Relaxed crystal structures

SiH2Se (Pnna), relaxed in r2SCAN+D4:
{"group": "Pnna", "cell": {"a": 7.288, "b": 4.417, "c": 8.602}, "sites": [["Si", "4d", 0.4258, 0.25, 0.25], ["Se", "4c", 0.25, 0, 0.4289], ["H", "8e", 0.5396, 0.4662, 0.3388]]}

SiH2Se (Cm), relaxed in r2SCAN+D4:
{"group": "Cm", "cell": {"a": 11.972, "b": 8.426, "c": 5.009, "beta": 115.39}, "sites": [["Si", "2a", 0.186, 0, 0.388], ["Si", "4b", 0.9186, 0.1981, 0.1115], ["Se", "2a", 0.8043, 0, 0.8076], ["Se", "4b", 0.1114, 0.2291, 0.131], ["H", "2a", 0.3207, 0, 0.4718], ["H", "2a", 0.1587, 0, 0.6496], ["H", "4b", 0.8527, 0.3477, 0.9832], ["H", "4b", 0.9297, 0.1728, 0.4145]]}

SiH2Se (I-4), relaxed in r2SCAN+D4:
{"group": "I-4", "cell": {"a": 7.68, "c": 10.434}, "sites": [["Si", "8g", 0.214, 0.2099, 0.0588], ["Se", "8g", -0.0667, 0.2438, 0.1298], ["H", "8g", 0.2886, 0.3841, 1.0324], ["H", "8g", 0.3109, 0.1219, 0.1629]]}
